Relaxed structures from a DFT study of Cu on Al's site in LaAlO3 (R-3c)

They can include metastable forms and reference structures, such as a clean host or a free molecule. Learned potentials proposed many of the starting structures, and made any amorphous part.

A periodic cell (Al65CuLa66O198, net moment 2 μB), relaxed in r2SCAN:
330
Lattice="-8.0532 10.8488 -8.7407 -8.0532 -10.8488 8.7407 5.3688 9.299 13.1111" pbc="T T T"
O -6.631 8.384 -5.462
O -9.315 8.663 -5.464
La -8.053 10.848 -5.463
Al -8.054 7.748 -4.371
O -10.575 4.645 -3.275
La -8.053 4.649 -3.277
O -5.209 4.649 -3.279
O -6.793 6.835 -3.277
O -9.478 7.112 -3.282
O -4.11 7.114 -3.278
O -7.895 9.298 -3.277
La -5.374 9.294 -3.28
O -6.8 11.766 -3.282
Al -10.738 6.198 -2.186
Al -5.369 6.198 -2.185
Al -8.054 10.849 -2.185
O -13.588 3.102 -1.098
La -10.736 3.098 -1.096
O -8.215 3.101 -1.093
La -5.371 3.098 -1.096
O -2.847 3.098 -1.091
O -11.997 5.285 -1.089
O -6.629 5.284 -1.092
O -9.311 5.569 -1.097
O -3.944 5.564 -1.096
La -8.054 7.749 -1.093
O -5.532 7.747 -1.09
La -2.683 7.743 -1.092
O -3.946 9.923 -1.087
O -6.628 10.215 -1.096
La -5.374 12.402 -1.092
Al -5.368 0 -0.001
Al -0.001 -0.002 -0.001
Al -8.055 4.65 -0.001
Al -2.684 4.65 -0.001
Al -5.37 9.299 0.001
O -14.844 -0.915 1.091
O -9.475 -0.932 1.077
O -4.105 -0.914 1.091
O -12.16 -0.638 1.092
O -6.789 -0.635 1.095
O -1.422 -0.637 1.093
La -13.427 1.544 1.091
O -10.576 1.546 1.097
La -8.054 1.55 1.109
La -2.68 1.546 1.092
O 0.159 1.549 1.092
O -5.194 1.557 1.08
O -12.173 3.726 1.087
O -6.795 3.735 1.095
O -1.427 3.734 1.096
O -9.491 4.022 1.078
O -4.108 4.026 1.088
La -10.738 6.205 1.092
O -7.892 6.2 1.093
La -5.371 6.206 1.092
O -2.522 6.202 1.09
O -9.478 8.383 1.093
O -4.111 8.385 1.097
O -6.794 8.666 1.092
La -8.053 10.85 1.093
O -5.207 10.851 1.091
La -2.683 10.851 1.096
O -6.791 13.036 1.092
O -4.107 13.319 1.099
La -5.369 15.499 1.093
O -4.106 17.685 1.091
Al -13.422 -1.551 2.185
Al -8.052 -1.576 2.168
Al -2.684 -1.55 2.185
Al -10.761 3.111 2.168
Al -5.348 3.114 2.168
Al 0 3.1 2.185
Al -8.054 7.75 2.186
Al -2.685 7.751 2.185
Al -5.369 12.4 2.186
O -8.259 -0.037 3.249
O -9.316 -2.483 3.269
O -3.945 -2.467 3.277
O -12 -2.184 3.278
O -6.63 -2.184 3.282
O -13.586 0.001 3.276
La -10.741 0.003 3.283
La -5.371 -0.003 3.283
O -2.846 0 3.277
O -12 2.185 3.281
O -6.576 2.168 3.252
O -1.255 2.183 3.282
O -9.327 2.524 3.252
O -3.93 2.474 3.269
O -10.916 4.661 3.267
La -8.05 4.651 3.283
O -5.53 4.652 3.279
La -2.68 4.655 3.28
O -0.159 4.651 3.278
O -9.314 6.835 3.279
O -3.944 6.835 3.278
O -6.628 7.119 3.278
O -1.261 7.114 3.277
O -8.217 9.302 3.277
La -5.368 9.301 3.278
O -2.845 9.3 3.279
O -6.632 11.485 3.276
O -1.264 11.487 3.276
O -3.948 11.763 3.279
O -5.531 13.948 3.28
La -2.685 13.949 3.277
O -3.949 16.134 3.275
Al -10.74 -3.104 4.369
Al -5.367 -3.103 4.372
Al -13.426 1.55 4.371
Cu -8.054 1.55 4.37
Al -2.681 1.55 4.37
Al -10.74 6.204 4.369
Al -5.367 6.204 4.372
Al 0 6.201 4.372
Al -8.053 10.851 4.37
Al -2.685 10.85 4.371
Al -5.368 15.498 4.37
La -10.74 -6.201 5.463
O -7.891 -6.201 5.464
La -5.369 -6.202 5.463
O -9.479 -4.019 5.463
O -4.108 -4.025 5.46
O -6.793 -3.735 5.462
O -10.577 -1.552 5.462
La -8.058 -1.55 5.458
O -5.191 -1.561 5.474
La -2.678 -1.552 5.462
O -12.178 0.626 5.472
O -6.781 0.577 5.489
O -1.425 0.634 5.466
O -9.532 0.932 5.489
O -4.108 0.915 5.46
O -13.262 3.1 5.464
La -10.737 3.104 5.458
O -7.848 3.138 5.492
La -5.367 3.097 5.458
O -2.521 3.1 5.465
La -0.001 3.101 5.463
O -9.477 5.284 5.459
O -4.107 5.285 5.463
O 1.261 5.286 5.464
O -12.162 5.567 5.463
O -6.791 5.583 5.472
O -1.423 5.565 5.463
O -10.575 7.75 5.466
La -8.055 7.757 5.461
O -5.201 7.754 5.462
La -2.683 7.752 5.463
O 0.159 7.75 5.464
O -6.789 9.936 5.46
O -1.421 9.937 5.462
O -9.474 10.214 5.465
O -4.105 10.216 5.466
O -7.889 12.397 5.465
La -5.369 12.399 5.463
O -2.523 12.4 5.463
La -0.001 12.399 5.462
O -4.105 14.585 5.461
O -1.421 14.861 5.464
La -2.685 17.048 5.463
Al -8.053 -4.65 6.555
Al -10.759 -0.013 6.573
Al -5.347 -0.011 6.573
Al -8.055 4.676 6.572
Al -2.685 4.651 6.556
Al 2.683 4.651 6.556
Al -5.368 9.301 6.556
Al -0.001 9.3 6.556
Al -2.685 13.948 6.555
La -8.054 -7.75 7.647
O -9.313 -5.566 7.649
O -6.63 -5.283 7.648
O -8.215 -3.1 7.647
La -5.369 -3.104 7.649
O -2.847 -3.096 7.644
O -9.313 -0.635 7.646
La -8.054 1.551 7.632
O -5.531 1.555 7.644
La -2.68 1.556 7.65
O -0.16 1.552 7.649
O -9.318 3.735 7.646
O -3.947 3.739 7.649
O 1.421 3.737 7.648
O -12.002 4.015 7.649
O -1.263 4.015 7.65
La -10.745 6.202 7.649
O -8.228 6.208 7.65
La -5.364 6.203 7.649
O -2.845 6.202 7.647
La 0 6.2 7.649
O 2.522 6.2 7.649
O -6.633 8.386 7.645
O -1.264 8.387 7.647
O 1.42 8.663 7.65
La -8.053 10.85 7.648
O -5.531 10.85 7.647
La -2.684 10.849 7.649
O -0.162 10.848 7.648
O -3.948 13.035 7.647
O -1.265 13.311 7.649
La -5.368 15.496 7.649
O -2.845 15.498 7.647
La -0.002 15.496 7.648
O -6.617 -0.921 7.662
O -1.257 -0.914 7.652
O -3.935 -0.626 7.654
O -10.913 1.543 7.661
O -6.632 4.033 7.664
O -9.318 8.67 7.654
O -3.948 8.665 7.652
O -6.632 13.314 7.651
Al -5.372 -6.2 8.739
Al -8.052 -1.55 8.742
Al -2.682 -1.548 8.742
Al -10.739 3.1 8.742
Al -5.369 3.102 8.742
Al 0 3.102 8.742
Al -8.055 7.751 8.742
Al -2.684 7.75 8.741
Al 2.683 7.75 8.741
Al -5.369 12.398 8.741
Al -0.001 12.398 8.74
O -6.797 -6.834 9.83
O -5.208 -4.652 9.838
La -8.054 -4.649 9.833
O -6.796 -2.469 9.838
O -9.478 -2.183 9.833
O -4.11 -2.184 9.83
O -7.893 -0.001 9.834
La -5.372 0.002 9.837
O -2.519 -0.001 9.839
O -9.475 2.187 9.831
O -4.105 2.182 9.829
O -6.79 2.463 9.834
O -1.422 2.465 9.834
La -8.054 4.648 9.837
O -5.201 4.647 9.842
O -10.576 4.652 9.832
La -2.684 4.651 9.835
O 0.162 4.651 9.833
O -6.79 6.83 9.826
O -1.42 6.836 9.831
O -9.475 7.116 9.838
O -4.104 7.112 9.835
O 1.263 7.114 9.836
O -7.889 9.297 9.837
La -5.369 9.299 9.834
O -2.523 9.298 9.836
La 0 9.299 9.834
O 2.846 9.3 9.831
O -4.105 11.483 9.831
O 1.262 11.486 9.832
O -6.791 11.761 9.833
O -1.421 11.761 9.835
Al -5.37 -3.098 10.927
Al -8.054 1.551 10.923
Al -2.685 1.551 10.926
Al -10.738 6.2 10.926
Al -5.369 6.2 10.926
Al -0.001 6.199 10.926
Al -8.054 10.849 10.926
Al -2.685 10.848 10.929
Al 2.684 10.848 10.926
O -6.629 -8.382 12.016
La -5.376 -6.197 12.02
O -6.63 -4.012 12.023
O -3.947 -3.724 12.022
La -8.054 -1.549 12.018
O -5.533 -1.545 12.016
La -2.686 -1.547 12.019
O -3.948 0.638 12.019
O -6.633 0.916 12.021
O -1.263 0.919 12.023
O -8.215 3.101 12.016
La -5.37 3.1 12.018
O -2.85 3.102 12.015
La 0 3.1 12.019
O -6.634 5.287 12.017
O -1.263 5.283 12.014
O -9.318 5.563 12.021
O -3.949 5.569 12.026
O 1.421 5.563 12.021
O -10.901 7.748 12.019
La -8.054 7.748 12.017
O -0.163 7.747 12.02
La 2.684 7.749 12.018
O -5.537 7.753 12.01
La -2.685 7.752 12.015
O -9.317 9.934 12.018
O -3.949 9.936 12.018
O 1.422 9.93 12.012
O -6.633 10.217 12.023
O -1.263 10.212 12.021
O 4.105 10.212 12.019
Al -5.37 0.001 13.111
Al -8.055 4.649 13.111
Al -2.684 4.648 13.11
Al -5.37 9.297 13.11
La -5.37 -3.097 14.203
O -4.106 -0.914 14.201
O -6.79 -0.636 14.205
O -5.207 1.549 14.205
La -2.685 1.549 14.203
O -6.79 3.734 14.2
O -1.421 3.73 14.198
O -4.105 4.013 14.207
O 1.264 4.013 14.206
O -7.894 6.197 14.205
La -5.374 6.196 14.203
O -2.511 6.191 14.202
La 0.007 6.198 14.203
O 2.845 6.199 14.203
Al -2.685 -1.548 15.297
Al -5.37 3.099 15.296
Al 0 3.099 15.296
O -3.949 -2.462 16.387
La -5.37 0 16.389
O -2.85 0.002 16.387
O -6.634 2.184 16.386
O -1.264 2.185 16.387
O -3.949 2.464 16.392
O -5.538 4.645 16.39
La -2.684 4.642 16.391
O -0.164 4.649 16.386
Al -2.686 1.548 17.481
La -2.686 -1.55 18.574
O -1.422 0.632 18.57
O -4.106 0.914 18.576

A periodic cell (Al65CuLa66O198, charge -1, net moment 1 μB), relaxed in r2SCAN:
330
Lattice="-8.0532 10.8488 -8.7407 -8.0532 -10.8488 8.7407 5.3688 9.299 13.1111" pbc="T T T"
O -6.642 8.38 -5.477
O -9.324 8.659 -5.458
La -8.054 10.848 -5.464
Al -8.057 7.753 -4.37
O -10.567 4.658 -3.285
La -8.056 4.654 -3.279
O -5.202 4.667 -3.295
O -6.79 6.849 -3.276
O -9.472 7.126 -3.261
O -7.885 9.311 -3.292
La -5.371 9.304 -3.277
O -6.78 11.773 -3.262
O -4.109 7.146 -3.238
Al -10.742 6.202 -2.187
Al -5.372 6.204 -2.183
Al -8.054 10.849 -2.186
O -13.591 3.095 -1.082
La -10.742 3.104 -1.096
O -8.228 3.096 -1.081
La -5.366 3.105 -1.094
O -2.849 3.092 -1.073
O -12.009 5.281 -1.107
O -6.642 5.277 -1.111
O -9.325 5.563 -1.086
O -3.957 5.554 -1.088
O -5.545 7.737 -1.068
La -2.687 7.75 -1.093
La -8.055 7.751 -1.092
O -3.959 9.926 -1.109
O -6.64 10.201 -1.09
La -5.368 12.394 -1.093
Al -16.102 0.002 0
Al -10.736 0.005 0
Al -5.361 0.016 0.003
Al -8.054 4.654 -0.001
Al -2.684 4.653 0.002
Al -5.37 9.298 0.002
O -14.839 -0.904 1.094
O -9.48 -0.886 1.099
O -4.098 -0.901 1.091
O -12.161 -0.614 1.105
O -6.773 -0.561 1.13
O -1.414 -0.625 1.106
La -13.421 1.554 1.091
O -10.572 1.57 1.076
La -8.056 1.561 1.088
O -5.178 1.581 1.07
La -2.678 1.554 1.092
O 0.167 1.561 1.08
O -12.154 3.749 1.089
O -6.781 3.75 1.087
O -1.413 3.749 1.091
O -9.468 4.029 1.11
O -4.095 4.035 1.115
La -10.74 6.201 1.092
O -7.881 6.209 1.08
La -5.368 6.202 1.094
O -2.517 6.212 1.078
O -9.467 8.382 1.084
O -4.1 8.395 1.091
O -6.783 8.674 1.114
La -8.045 10.853 1.096
O -5.201 10.857 1.079
La -2.685 10.851 1.094
O -6.779 13.039 1.085
O -4.096 13.318 1.107
La -5.358 15.493 1.093
O -4.104 17.688 1.1
Al -13.42 -1.55 2.184
Al -8.05 -1.506 2.213
Al -2.689 -1.549 2.184
Al -10.739 3.103 2.185
Al -5.365 3.104 2.184
Al 0 3.101 2.185
Al -8.053 7.747 2.186
Al -2.686 7.749 2.185
Al -5.371 12.4 2.186
O -9.335 -2.47 3.276
O -3.954 -2.465 3.267
O -12.013 -2.19 3.286
O -6.633 -2.14 3.333
O -13.591 -0.008 3.292
La -10.747 -0.004 3.275
O -8.246 0.008 3.297
La -5.361 0.005 3.278
O -2.847 -0.004 3.288
O -12.008 2.176 3.257
O -6.64 2.179 3.255
O -1.27 2.179 3.26
O -9.324 2.467 3.287
O -3.953 2.459 3.284
O -10.911 4.641 3.29
La -8.051 4.648 3.278
O -5.537 4.641 3.291
La -2.684 4.65 3.281
O -0.169 4.637 3.293
O -9.324 6.82 3.26
O -3.956 6.826 3.261
O -6.638 7.101 3.282
O -1.273 7.1 3.279
O -8.22 9.279 3.294
La -5.371 9.296 3.28
O -2.853 9.288 3.291
O -6.63 11.464 3.265
O -1.272 11.474 3.264
O -3.953 11.753 3.277
O -5.538 13.939 3.288
La -2.684 13.944 3.28
O -3.92 16.114 3.28
Al -10.748 -3.098 4.381
Al -5.372 -3.091 4.373
Al -13.421 1.551 4.368
Al -8.054 1.551 4.371
Al -2.681 1.552 4.37
Al -10.738 6.196 4.371
Al -5.368 6.197 4.372
Al -0.002 6.197 4.368
Al -8.056 10.845 4.37
Al -2.69 10.847 4.37
Al -5.365 15.502 4.366
O -6.781 0.631 5.444
O -13.247 3.112 5.438
O -2.515 3.109 5.449
O 0.164 7.758 5.443
La -10.734 -6.195 5.465
O -7.888 -6.191 5.454
La -5.38 -6.19 5.457
O -9.475 -4.001 5.469
O -4.101 -4.013 5.454
O -6.782 -3.725 5.485
La -8.055 -1.555 5.463
O -10.573 -1.535 5.454
O -5.18 -1.549 5.478
La -2.684 -1.544 5.464
O -12.152 0.648 5.46
O -1.409 0.646 5.454
O -9.467 0.929 5.487
O -4.093 0.92 5.479
La -10.736 3.098 5.462
O -7.876 3.104 5.455
La -5.365 3.099 5.466
La 0.002 3.1 5.463
O -9.467 5.286 5.457
O -4.098 5.293 5.458
O 1.271 5.295 5.459
O -12.15 5.572 5.482
O -6.783 5.569 5.478
O -1.415 5.571 5.477
La -8.05 7.745 5.466
La -2.684 7.748 5.467
O -10.564 7.753 5.452
O -5.201 7.754 5.452
O -6.792 9.929 5.464
O -1.424 9.942 5.462
O -9.479 10.227 5.475
O -4.109 10.221 5.471
O -7.872 12.396 5.458
La -5.371 12.401 5.457
O -2.526 12.406 5.45
La -0.007 12.392 5.459
O -4.12 14.584 5.473
O -1.449 14.883 5.461
La -2.686 17.053 5.461
Al -8.056 -4.648 6.549
Al -10.738 0.001 6.557
Al -5.369 0 6.556
Al -13.419 4.645 6.553
Al -8.05 4.648 6.558
Al -2.683 4.648 6.562
Al -5.37 9.297 6.557
Al -0.002 9.297 6.555
Al -2.693 13.95 6.555
La -8.054 -7.747 7.644
O -9.324 -5.57 7.635
La -5.374 -3.098 7.645
O -6.646 -0.919 7.632
O -1.272 -0.928 7.624
La -8.055 1.545 7.647
O -5.559 1.55 7.633
La -2.684 1.555 7.648
O -9.32 3.723 7.632
O -3.956 3.726 7.627
O 1.424 3.704 7.608
O -12.002 4.001 7.647
O -1.264 4.002 7.642
La -10.736 6.196 7.65
La -0.005 6.195 7.647
O -6.629 8.369 7.642
O -1.267 8.375 7.626
O -9.314 8.659 7.646
O -3.946 8.662 7.643
O 1.424 8.654 7.639
La -8.06 10.848 7.644
La -2.688 10.848 7.648
O -3.948 13.023 7.642
O -6.629 13.323 7.648
O -1.266 13.309 7.641
La -5.375 15.51 7.642
La -0.012 15.504 7.647
O -6.641 -5.292 7.653
O -8.223 -3.108 7.662
O -2.863 -3.104 7.657
O -9.329 -0.646 7.657
O -3.958 -0.63 7.667
O -10.907 1.538 7.663
O -0.165 1.535 7.657
O -6.637 4.014 7.658
O -8.225 6.192 7.656
La -5.359 6.191 7.654
O -2.85 6.192 7.657
O 2.516 6.182 7.666
O -5.541 10.845 7.656
O -0.175 10.834 7.666
O -2.857 15.492 7.663
Al -5.37 -6.197 8.739
Al -8.057 -1.551 8.741
Al -2.685 -1.551 8.74
Al -10.735 3.097 8.74
Al -5.367 3.092 8.738
Al 0.009 3.099 8.73
Al -8.052 7.746 8.741
Al -2.682 7.75 8.741
Al 2.687 7.75 8.74
Al -5.371 12.402 8.74
Al -0.004 12.399 8.742
O -6.783 -6.825 9.85
La -8.054 -4.649 9.83
O -5.202 -4.64 9.82
O -6.786 -2.459 9.827
O -7.892 0.005 9.823
La -5.378 -0.005 9.833
O -2.492 -0.008 9.814
O -4.105 2.14 9.779
O -9.468 2.19 9.829
O -6.785 2.466 9.844
O -1.404 2.471 9.836
La -8.048 4.638 9.84
O -5.19 4.644 9.828
O -10.566 4.657 9.818
O 0.214 4.673 9.767
O -6.794 6.826 9.833
O -1.409 6.855 9.818
O -9.475 7.125 9.839
O -4.113 7.131 9.831
O 1.271 7.15 9.837
O -7.882 9.304 9.825
La -5.363 9.301 9.837
O -2.515 9.315 9.815
La -0.005 9.306 9.836
O 2.858 9.314 9.815
O -4.109 11.49 9.836
O 1.26 11.494 9.842
O -6.794 11.779 9.839
O -1.425 11.783 9.843
O -9.469 -2.178 9.851
O -4.099 -2.178 9.856
La -2.668 4.647 9.889
Al -5.373 -3.103 10.927
Al -8.049 1.549 10.928
Al -2.689 1.506 10.899
Al -10.73 6.198 10.927
Al -5.378 6.203 10.919
Al 0.041 6.216 10.897
Al -2.685 10.848 10.927
Al -8.053 10.851 10.924
Al 2.685 10.851 10.926
O -1.139 5.283 11.925
O -6.639 -8.394 12.02
La -5.37 -6.201 12.018
O -6.644 -4.034 11.996
O -3.957 -3.749 12.025
La -8.06 -1.554 12.019
O -5.561 -1.581 12.041
La -2.682 -1.561 12.023
O -3.965 0.562 11.981
O -6.64 0.902 12.02
O -1.258 0.887 12.012
O -2.908 2.971 11.961
O -8.231 3.091 12.027
La -5.338 3.102 12.042
La -0.03 3.116 12.022
O -6.626 5.265 12.02
O -9.303 5.564 12.009
O -3.962 5.607 11.992
O 1.48 5.582 11.988
O -10.897 7.742 12.031
La -8.052 7.748 12.025
La -2.674 7.721 12.045
O -5.551 7.752 12.023
O -0.16 7.76 12.032
La 2.69 7.757 12.023
O -9.314 9.927 12.011
O -3.944 9.922 12.007
O 1.427 9.93 12.006
O -6.631 10.219 12.017
O -1.257 10.224 12.015
O 4.107 10.206 12.019
Al -5.377 -0.016 13.109
Al -8.058 4.646 13.115
Cu -2.685 4.65 13.111
La -5.373 -3.104 14.205
O -4.113 -0.924 14.207
O -6.797 -0.63 14.216
O -5.21 1.539 14.19
La -2.696 1.578 14.177
O -6.849 3.717 14.234
O -1.408 3.693 14.23
O 1.256 4.035 14.203
O -7.885 6.209 14.193
La -5.34 6.184 14.2
La -0.032 6.197 14.18
O 2.861 6.209 14.195
O -4.231 4.017 14.298
O -2.462 6.329 14.262
Al -2.685 -1.548 15.295
Al -5.41 3.083 15.325
Al 0.008 3.096 15.303
La -2.702 4.653 16.334
O -3.945 -2.484 16.379
La -5.365 -0.006 16.387
O -2.855 -0.015 16.407
O -6.64 2.15 16.385
O -1.257 2.168 16.392
O -3.961 2.445 16.404
O -0.18 4.655 16.394
O -5.584 4.627 16.455
Al -2.688 1.55 17.482
La -2.682 -1.548 18.574
O -1.424 0.637 18.58
O -4.102 0.925 18.596

A periodic cell (Al65CuLa66O198, charge -2), relaxed in r2SCAN:
330
Lattice="-8.0532 10.8488 -8.7407 -8.0532 -10.8488 8.7407 5.3688 9.299 13.1111" pbc="T T T"
La -8.053 10.835 -5.467
O -6.628 8.397 -5.448
O -9.326 8.668 -5.446
Al -8.053 7.752 -4.382
O -5.207 4.65 -3.264
O -10.571 4.662 -3.28
La -8.053 4.654 -3.282
O -6.79 6.836 -3.277
O -9.472 7.118 -3.269
O -4.103 7.116 -3.271
O -7.893 9.298 -3.27
La -5.372 9.303 -3.279
O -6.786 11.757 -3.271
Al -10.736 6.204 -2.185
Al -5.371 6.205 -2.182
Al -8.055 10.849 -2.184
O -13.584 3.118 -1.099
La -10.737 3.106 -1.094
O -8.212 3.103 -1.089
La -5.375 3.103 -1.095
O -2.882 3.131 -1.112
O -12 5.293 -1.095
O -6.634 5.291 -1.09
O -9.318 5.564 -1.089
O -3.954 5.586 -1.076
La -8.056 7.75 -1.098
O -5.542 7.754 -1.095
La -2.685 7.753 -1.092
O -3.952 9.926 -1.096
O -6.638 10.215 -1.083
La -5.383 12.408 -1.085
Al -0.004 0.055 0.033
Al -8.054 4.651 0.001
Al -2.688 4.653 -0.003
Al -5.372 9.296 0
O -14.83 -0.917 1.098
O -9.471 -0.909 1.094
O -4.113 -0.905 1.103
O -12.15 -0.631 1.103
O -6.791 -0.628 1.098
La -13.409 1.542 1.085
La -8.053 1.549 1.091
La -2.696 1.55 1.086
O -10.571 1.551 1.097
O -5.21 1.557 1.087
O 0.195 1.563 1.111
O -12.153 3.734 1.083
O -6.79 3.741 1.09
O -1.421 3.723 1.072
O -9.472 4.014 1.095
O -4.106 4.018 1.099
La -10.736 6.199 1.098
O -7.895 6.199 1.091
La -5.374 6.198 1.093
O -2.514 6.191 1.102
O -9.474 8.385 1.089
O -4.105 8.37 1.085
O -6.792 8.656 1.095
La -8.055 10.843 1.094
O -5.208 10.831 1.099
La -2.692 10.839 1.106
O -6.806 13.008 1.09
O -4.125 13.288 1.09
La -5.31 15.532 1.131
O -1.43 -0.577 1.157
Al -13.417 -1.548 2.192
Al -8.053 -1.545 2.188
Al -2.686 -1.542 2.191
Al -10.737 3.101 2.184
Al -5.372 3.1 2.184
Al 0 3.102 2.184
Al -8.055 7.746 2.185
Al -2.684 7.744 2.187
Al -5.376 12.386 2.191
La -2.688 14.016 3.243
O -9.313 -2.457 3.282
O -3.954 -2.463 3.281
O -6.634 -2.179 3.283
O -11.994 -2.147 3.317
O -13.592 0.015 3.271
La -10.738 0.009 3.281
O -8.218 0.003 3.281
La -5.369 0.002 3.276
O -2.872 -0.005 3.306
O -12.005 2.192 3.271
O -6.635 2.178 3.262
O -1.27 2.181 3.269
O -9.319 2.464 3.28
O -3.955 2.463 3.283
La -8.055 4.648 3.282
O -5.533 4.645 3.278
La -2.688 4.644 3.276
O -10.899 4.651 3.27
O -0.185 4.656 3.257
O -9.32 6.831 3.27
O -3.948 6.826 3.273
O -6.632 7.106 3.273
O -1.265 7.119 3.288
O -8.221 9.287 3.28
La -5.373 9.29 3.281
O -2.856 9.295 3.275
O -6.63 11.443 3.273
O -1.247 11.458 3.287
O -3.94 11.766 3.279
O -5.592 13.898 3.31
O -4.033 16.006 3.375
Al -10.736 -3.093 4.373
Al -5.369 -3.096 4.37
Al -2.687 1.548 4.371
Al -13.422 1.55 4.37
Al -8.052 1.552 4.369
Al -10.738 6.197 4.382
Al -5.37 6.196 4.371
Al -0.002 6.193 4.368
Al -8.057 10.845 4.367
Al -2.687 10.853 4.368
Al -5.411 15.469 4.405
La -2.685 17.049 5.343
O -12.154 0.618 5.444
O -7.867 3.105 5.435
O 1.255 5.248 5.424
O -9.466 5.281 5.446
O -12.164 5.552 5.448
O -9.5 10.235 5.429
La -10.744 -6.192 5.46
O -7.883 -6.195 5.466
La -5.366 -6.19 5.46
O -9.473 -4.019 5.453
O -4.107 -4.006 5.467
O -6.791 -3.726 5.468
O -10.553 -1.556 5.484
La -8.05 -1.544 5.465
O -5.205 -1.545 5.463
La -2.683 -1.548 5.459
O -6.784 0.637 5.458
O -1.42 0.636 5.461
O -9.468 0.919 5.472
O -4.104 0.922 5.479
O -13.253 3.085 5.47
La -10.738 3.114 5.467
La -5.369 3.099 5.464
O -2.521 3.098 5.459
La 0 3.092 5.46
O -4.105 5.28 5.458
O -6.785 5.563 5.46
O -1.425 5.558 5.459
La -8.068 7.737 5.466
O -5.2 7.748 5.453
La -2.686 7.744 5.466
O 0.171 7.735 5.473
O -10.578 7.754 5.45
O -6.807 9.926 5.475
O -1.434 9.914 5.466
O -4.117 10.211 5.458
O -7.892 12.405 5.453
La -5.366 12.388 5.461
O -2.522 12.383 5.48
La -0.014 12.392 5.458
O -4.159 14.542 5.533
O -1.433 14.85 5.473
Al -8.053 4.642 6.55
Al 2.679 4.648 6.549
Al -8.055 -4.643 6.553
Al -10.739 -0.001 6.557
Al -5.366 0.001 6.557
Al -2.685 4.646 6.553
Al -5.366 9.294 6.555
Al 0 9.298 6.554
Al -2.689 13.944 6.563
La -8.047 -7.739 7.635
O -9.32 -5.554 7.644
O -8.225 -3.091 7.639
La -5.365 -3.098 7.648
O -6.632 -0.918 7.642
O -1.267 -0.913 7.646
O -10.934 1.538 7.63
O -0.167 1.55 7.644
La -2.685 1.552 7.65
O -9.309 3.678 7.584
O -3.948 3.728 7.643
O 1.412 3.732 7.638
O -12.015 4.017 7.643
O -6.625 4.005 7.638
O -1.268 4.009 7.647
O -8.205 6.189 7.633
O -2.849 6.196 7.643
O 2.464 6.224 7.573
O -6.596 8.362 7.642
O -9.264 8.706 7.579
O -3.929 8.667 7.637
O 1.428 8.704 7.635
La -2.684 10.847 7.65
O -0.172 10.857 7.638
O -6.616 13.322 7.636
La -5.355 15.511 7.645
La -0.015 15.51 7.647
O -6.633 -5.27 7.655
O -2.844 -3.099 7.65
O -9.317 -0.623 7.669
O -3.949 -0.64 7.651
O -5.529 1.543 7.654
La -8.042 1.551 7.655
La -5.374 6.18 7.657
La -0.006 6.185 7.652
O -1.25 8.376 7.661
O -5.531 10.843 7.658
La -8.057 10.86 7.65
O -3.923 13.013 7.682
O -1.253 13.321 7.656
O -2.845 15.494 7.661
La -10.738 6.199 7.768
Al -5.367 -6.196 8.741
Al -8.051 -1.552 8.744
Al -2.685 -1.551 8.74
Al -10.735 3.045 8.707
Al -5.379 3.1 8.745
Al 0.005 3.102 8.743
Al -2.687 7.746 8.741
Al -8.012 7.779 8.706
Al 2.637 7.771 8.704
Al -5.366 12.403 8.744
Al 0 12.402 8.74
O 3.786 6.844 9.739
O -9.39 7.242 9.736
O -6.787 -6.826 9.837
La -8.053 -4.653 9.833
O -5.196 -4.654 9.836
O -6.785 -2.486 9.817
O -9.472 -2.195 9.837
O -4.104 -2.191 9.831
La -5.364 -0.003 9.836
O -2.527 -0.002 9.83
O -9.464 2.095 9.797
O -4.109 2.18 9.834
O -6.794 2.463 9.832
O -1.43 2.463 9.825
O -10.512 4.497 9.752
O -5.189 4.647 9.831
La -2.686 4.647 9.835
O 0.161 4.645 9.834
O -6.778 6.826 9.839
O -1.458 6.818 9.848
O -4.115 7.121 9.823
O 1.184 7.142 9.794
La -5.362 9.298 9.844
O -2.527 9.301 9.836
La -0.003 9.306 9.842
O 2.84 9.321 9.837
O -7.831 9.35 9.801
O 1.246 11.484 9.834
O -6.793 11.805 9.838
O -1.432 11.767 9.831
O -7.857 -0.031 9.853
La -8.116 4.681 9.873
O -4.118 11.484 9.853
Al -5.368 -3.105 10.923
Al -8.048 1.536 10.924
Al -2.683 1.547 10.923
Cu -10.738 6.2 10.926
Al -5.361 6.198 10.93
Al -0.009 6.201 10.922
Al -8.047 10.862 10.92
Al -2.687 10.852 10.929
Al 2.678 10.864 10.928
O -6.638 -8.367 12.037
La -5.366 -6.203 12.02
O -6.635 -4.016 12.011
O -3.948 -3.736 12.018
La -8.048 -1.556 12.022
La -2.685 -1.554 12.023
O -5.531 -1.55 12.005
O -3.938 0.632 12.021
O -6.616 0.916 12.018
O -1.252 0.916 11.999
O -8.21 3.079 12.015
La -5.367 3.093 12.01
O -2.843 3.099 12.016
La -0.008 3.101 12.008
O -1.254 5.278 12.029
O -3.912 5.581 12.004
O 1.408 5.573 12.013
La -8.113 7.716 11.981
La 2.746 7.718 11.979
O -5.531 7.754 12.018
La -2.684 7.752 12.017
O -0.181 7.753 12.021
O -3.94 9.936 12.027
O 1.424 9.936 12.02
O -9.298 9.96 12.021
O -6.617 10.24 12.021
O -1.261 10.22 12.018
O -6.554 5.257 12.058
O -9.156 5.555 12.113
O -10.964 7.902 12.1
O 4.094 10.305 12.055
Al -5.37 -0.003 13.112
Al -8.006 4.628 13.148
Al -2.683 4.653 13.111
Al -5.374 9.297 13.109
Al 0.009 9.299 13.107
La -5.355 -3.111 14.205
O -4.117 -0.922 14.196
O -6.806 -0.635 14.187
O -5.198 1.542 14.214
La -2.685 1.552 14.202
O -6.798 3.696 14.217
O -1.44 3.732 14.215
O -4.12 4.023 14.191
O 1.226 4.037 14.21
La -5.364 6.214 14.2
O -2.521 6.203 14.209
La 0.004 6.219 14.195
O 2.836 6.211 14.219
O -7.834 6.175 14.279
Al -2.68 -1.545 15.288
Al -5.369 3.101 15.298
Al -0.004 3.106 15.297
O -3.937 -2.451 16.379
La -5.355 0.007 16.394
O -2.847 0.016 16.372
O -6.617 2.185 16.406
O -1.253 2.188 16.394
O -3.936 2.486 16.386
O -5.54 4.665 16.379
La -2.683 4.655 16.386
O -0.17 4.651 16.399
Al -2.683 1.546 17.483
La -2.682 -1.616 18.609
O -1.43 0.633 18.573
O -4.123 0.941 18.565
